Relaxed structures: Ag(111) on Si-ended Ti3SiC2(0001) (312 MAX structure)

The metal film is strained to fit the substrate, and the learned potential PET-MAD placed it. DFT then relaxed the substrate's upper half and the film's two nearest planes, with the rest of the film rigid.

The substrate's slab alone (48 C, 24 Si and 72 Ti atoms), relaxed in r2SCAN+rVV10:
144
Lattice="-9.1846 5.3027 0 0 -10.6054 0 0 0 35.9875" pbc="T T F"
Ti -3.06 -8.837 5.5
Ti -7.653 -6.186 5.5
Ti -4.591 -6.186 5.5
Ti -1.53 -6.186 5.5
Ti -9.184 -3.534 5.5
Ti -6.122 -3.534 5.5
Ti -3.06 -3.534 5.5
Ti -7.653 -0.883 5.5
Ti -4.591 -0.883 5.5
Ti -1.53 -0.883 5.5
Ti -9.184 1.769 5.5
Ti -6.122 1.769 5.5
C -1.53 -9.721 6.531
C -6.122 -7.069 6.531
C -3.061 -7.069 6.531
C -7.653 -4.418 6.531
C -4.591 -4.418 6.531
C -1.53 -4.418 6.531
C -9.184 -1.767 6.531
C -6.122 -1.767 6.531
C -3.061 -1.767 6.531
C -7.653 0.885 6.531
C -4.591 0.885 6.531
C -9.184 3.536 6.531
Ti 0.001 -10.605 7.865
Ti -4.591 -7.953 7.865
Ti -1.53 -7.953 7.865
Ti -6.122 -5.302 7.865
Ti -3.061 -5.302 7.865
Ti 0.001 -5.302 7.865
Ti -7.653 -2.651 7.865
Ti -4.591 -2.651 7.865
Ti -1.53 -2.651 7.865
Ti -6.122 0.001 7.865
Ti -3.061 0.001 7.865
Ti -7.653 2.652 7.865
C 0 -8.837 9.128
C -4.592 -6.186 9.128
C -1.53 -6.186 9.128
C -6.123 -3.534 9.128
C -3.061 -3.534 9.128
C 0 -3.534 9.128
C -7.653 -0.883 9.128
C -4.592 -0.883 9.128
C -1.53 -0.883 9.128
C -6.123 1.768 9.128
C -3.061 1.768 9.128
C -7.653 4.42 9.128
Ti -3.061 -7.07 10.231
Ti 0 -7.07 10.231
Ti -7.654 -4.418 10.231
Ti -4.592 -4.418 10.231
Ti -1.531 -4.418 10.231
Ti -6.123 -1.767 10.231
Ti -3.061 -1.767 10.231
Ti 0 -1.767 10.231
Ti -7.654 0.884 10.231
Ti -4.592 0.884 10.231
Ti -1.531 0.884 10.231
Ti -6.123 3.536 10.231
Si -1.531 -7.954 12.272
Si -6.123 -5.303 12.272
Si -3.061 -5.303 12.272
Si 0 -5.303 12.272
Si -7.654 -2.651 12.272
Si -4.592 -2.651 12.272
Si -1.531 -2.651 12.272
Si -6.123 0 12.272
Si -3.061 0 12.272
Si 0 0 12.272
Si -7.654 2.651 12.272
Si -4.592 2.651 12.272
Ti -3.059 -7.077 14.296
Ti -0.002 -7.077 14.295
Ti -7.656 -4.42 14.3
Ti -4.588 -4.413 14.296
Ti -1.531 -4.416 14.3
Ti -6.116 -1.766 14.296
Ti -3.054 -1.763 14.316
Ti -0.007 -1.763 14.315
Ti -7.659 0.889 14.296
Ti -4.59 0.882 14.3
Ti -1.531 0.875 14.315
Ti -6.13 3.537 14.296
C -0.004 -8.847 15.416
C -4.593 -6.186 15.395
C -1.531 -6.19 15.395
C -6.12 -3.534 15.396
C -3.056 -3.527 15.417
C -0.006 -3.526 15.416
C -7.654 -0.884 15.394
C -4.582 -0.883 15.417
C -1.531 -0.884 15.435
C -6.126 1.769 15.396
C -3.057 1.758 15.416
C -7.664 4.42 15.417
Ti -1.531 -7.968 16.689
Ti -9.181 -5.301 16.725
Ti -6.129 -5.304 16.663
Ti -3.06 -5.296 16.662
Ti -0.001 -5.296 16.661
Ti -7.658 -2.656 16.662
Ti -1.531 -2.655 16.725
Ti -4.58 -2.645 16.692
Ti -6.117 -0.002 16.662
Ti -3.065 0.001 16.725
Ti -4.588 2.647 16.662
Ti -7.666 2.659 16.69
C -6.129 -7.062 17.931
C -3.065 -7.08 17.93
C -4.583 -4.417 17.934
C -9.181 -1.777 17.929
C -6.117 -1.761 17.933
C -7.663 0.886 17.93
C -7.665 -4.425 17.962
C -1.531 -4.407 17.961
C -4.582 0.877 17.962
C -3.049 -1.76 18.076
C -0.013 -1.76 18.074
C -1.531 0.869 18.073
Ti -4.592 -6.187 19.004
Ti -1.53 -6.178 18.994
Ti -6.133 -3.54 19
Ti -7.654 -0.884 19.003
Ti -6.116 1.763 18.996
Ti -3.092 -8.779 19.123
Ti -7.586 -6.19 19.126
Ti -3.096 -3.592 19.126
Ti -9.155 -3.474 19.124
Ti -4.661 -0.886 19.127
Ti -1.531 -0.883 19.103
Ti -9.148 1.712 19.122
Si -1.529 -7.861 21.209
Si -3.04 -6.041 21.177
Si -0.009 -6.043 21.176
Si -5.51 -4.935 21.176
Si -7.823 -4.508 21.225
Si -1.523 -4.245 21.227
Si -4.679 -2.709 21.216
Si -7.017 -2.29 21.181
Si -6.734 0.376 21.174
Si -4.425 0.795 21.226
Si -7.575 2.594 21.211
Si -5.236 3.004 21.18

The substrate's slab alone (48 C, 24 Si and 72 Ti atoms), relaxed in r2SCAN+rVV10:
144
Lattice="-9.1846 5.3027 0 0 -10.6054 0 0 0 35.9875" pbc="T T F"
Ti -3.06 -8.837 5.5
Ti -7.653 -6.186 5.5
Ti -4.591 -6.186 5.5
Ti -1.53 -6.186 5.5
Ti -9.184 -3.534 5.5
Ti -6.122 -3.534 5.5
Ti -3.06 -3.534 5.5
Ti -7.653 -0.883 5.5
Ti -4.591 -0.883 5.5
Ti -1.53 -0.883 5.5
Ti -9.184 1.769 5.5
Ti -6.122 1.769 5.5
C -1.53 -9.721 6.531
C -6.122 -7.069 6.531
C -3.061 -7.069 6.531
C -7.653 -4.418 6.531
C -4.591 -4.418 6.531
C -1.53 -4.418 6.531
C -9.184 -1.767 6.531
C -6.122 -1.767 6.531
C -3.061 -1.767 6.531
C -7.653 0.885 6.531
C -4.591 0.885 6.531
C -9.184 3.536 6.531
Ti 0.001 -10.605 7.865
Ti -4.591 -7.953 7.865
Ti -1.53 -7.953 7.865
Ti -6.122 -5.302 7.865
Ti -3.061 -5.302 7.865
Ti 0.001 -5.302 7.865
Ti -7.653 -2.651 7.865
Ti -4.591 -2.651 7.865
Ti -1.53 -2.651 7.865
Ti -6.122 0.001 7.865
Ti -3.061 0.001 7.865
Ti -7.653 2.652 7.865
C 0 -8.837 9.128
C -4.592 -6.186 9.128
C -1.53 -6.186 9.128
C -6.123 -3.534 9.128
C -3.061 -3.534 9.128
C 0 -3.534 9.128
C -7.653 -0.883 9.128
C -4.592 -0.883 9.128
C -1.53 -0.883 9.128
C -6.123 1.768 9.128
C -3.061 1.768 9.128
C -7.653 4.42 9.128
Ti -3.061 -7.07 10.231
Ti 0 -7.07 10.231
Ti -7.654 -4.418 10.231
Ti -4.592 -4.418 10.231
Ti -1.531 -4.418 10.231
Ti -6.123 -1.767 10.231
Ti -3.061 -1.767 10.231
Ti 0 -1.767 10.231
Ti -7.654 0.884 10.231
Ti -4.592 0.884 10.231
Ti -1.531 0.884 10.231
Ti -6.123 3.536 10.231
Si -1.531 -7.954 12.272
Si -6.123 -5.303 12.272
Si -3.061 -5.303 12.272
Si 0 -5.303 12.272
Si -7.654 -2.651 12.272
Si -4.592 -2.651 12.272
Si -1.531 -2.651 12.272
Si -6.123 0 12.272
Si -3.061 0 12.272
Si 0 0 12.272
Si -7.654 2.651 12.272
Si -4.592 2.651 12.272
Ti -3.062 -7.07 14.297
Ti 0 -7.07 14.297
Ti -7.654 -4.419 14.297
Ti -4.592 -4.419 14.297
Ti -1.531 -4.419 14.297
Ti -6.123 -1.768 14.297
Ti -3.061 -1.768 14.297
Ti 0 -1.768 14.297
Ti -7.654 0.884 14.297
Ti -4.592 0.884 14.297
Ti -1.531 0.884 14.297
Ti -6.123 3.535 14.297
C 0 -8.838 15.407
C -4.592 -6.186 15.407
C -1.531 -6.186 15.407
C -6.123 -3.535 15.407
C -3.062 -3.535 15.407
C 0 -3.535 15.407
C -7.654 -0.884 15.407
C -4.592 -0.884 15.407
C -1.531 -0.884 15.407
C -6.123 1.768 15.407
C -3.062 1.768 15.407
C -7.654 4.419 15.407
Ti -1.531 -7.954 16.687
Ti -6.123 -5.303 16.687
Ti -3.061 -5.303 16.687
Ti 0 -5.303 16.687
Ti -7.654 -2.651 16.687
Ti -4.592 -2.651 16.687
Ti -1.531 -2.651 16.687
Ti -6.123 0 16.687
Ti -3.061 0 16.687
Ti 0 0 16.687
Ti -7.654 2.651 16.687
Ti -4.592 2.651 16.687
C -3.062 -7.07 17.97
C 0 -7.07 17.97
C -7.654 -4.419 17.97
C -4.592 -4.419 17.97
C -1.531 -4.419 17.97
C -6.123 -1.767 17.97
C -3.062 -1.767 17.97
C 0 -1.767 17.97
C -7.654 0.884 17.97
C -4.592 0.884 17.97
C -1.531 0.884 17.97
C -6.123 3.535 17.97
Ti 0 -8.838 19.074
Ti -4.593 -6.186 19.074
Ti -1.531 -6.186 19.074
Ti -6.123 -3.535 19.074
Ti -3.062 -3.535 19.074
Ti 0 -3.535 19.074
Ti -7.654 -0.884 19.074
Ti -4.593 -0.884 19.074
Ti -1.531 -0.884 19.074
Ti -6.123 1.768 19.074
Ti -3.062 1.768 19.074
Ti -7.654 4.419 19.074
Si -1.532 -7.952 21.218
Si -6.125 -5.301 21.218
Si -3.063 -5.301 21.218
Si -0.002 -5.301 21.218
Si -7.655 -2.65 21.218
Si -4.594 -2.65 21.218
Si -1.532 -2.65 21.218
Si -6.125 0.002 21.218
Si -3.063 0.002 21.218
Si -0.002 0.002 21.218
Si -7.655 2.653 21.218
Si -4.594 2.653 21.218

The strained film alone (52 Ag atoms), relaxed in r2SCAN+rVV10:
52
Lattice="-9.1846 5.3027 0 0 -10.6054 0 0 0 35.9875" pbc="T T F"
Ag -2.291 -8.632 23.575
Ag -0.171 -6.593 23.575
Ag -2.997 -5.777 23.575
Ag -5.823 -4.961 23.575
Ag -8.649 -4.145 23.575
Ag -0.878 -3.737 23.575
Ag -3.704 -2.922 23.575
Ag -6.53 -2.106 23.575
Ag -1.584 -0.882 23.575
Ag -4.41 -0.066 23.575
Ag -7.236 0.75 23.575
Ag -5.117 2.789 23.575
Ag -7.943 3.605 23.575
Ag -0.642 -8.224 25.879
Ag -3.468 -7.409 25.879
Ag -6.294 -6.593 25.879
Ag -1.348 -5.369 25.879
Ag -4.174 -4.553 25.879
Ag -7 -3.738 25.879
Ag -2.055 -2.514 25.879
Ag -4.881 -1.698 25.879
Ag -7.707 -0.882 25.879
Ag -2.761 0.342 25.879
Ag -5.587 1.157 25.879
Ag -8.413 1.973 25.879
Ag -9.12 4.828 25.879
Ag -1.111 -9.855 28.178
Ag -1.817 -6.999 28.178
Ag -4.643 -6.183 28.178
Ag -7.47 -5.368 28.178
Ag -2.524 -4.144 28.178
Ag -5.35 -3.328 28.178
Ag -8.176 -2.512 28.178
Ag -0.404 -2.104 28.178
Ag -3.23 -1.289 28.178
Ag -6.056 -0.473 28.178
Ag -8.883 0.343 28.178
Ag -3.937 1.567 28.178
Ag -6.763 2.383 28.178
Ag -2.289 -8.631 30.531
Ag -0.169 -6.591 30.531
Ag -2.995 -5.775 30.531
Ag -5.821 -4.96 30.531
Ag -8.647 -4.144 30.531
Ag -0.876 -3.736 30.531
Ag -3.701 -2.92 30.531
Ag -6.527 -2.104 30.531
Ag -1.582 -0.881 30.531
Ag -4.408 -0.065 30.531
Ag -7.234 0.751 30.531
Ag -5.114 2.79 30.531
Ag -7.941 3.606 30.531
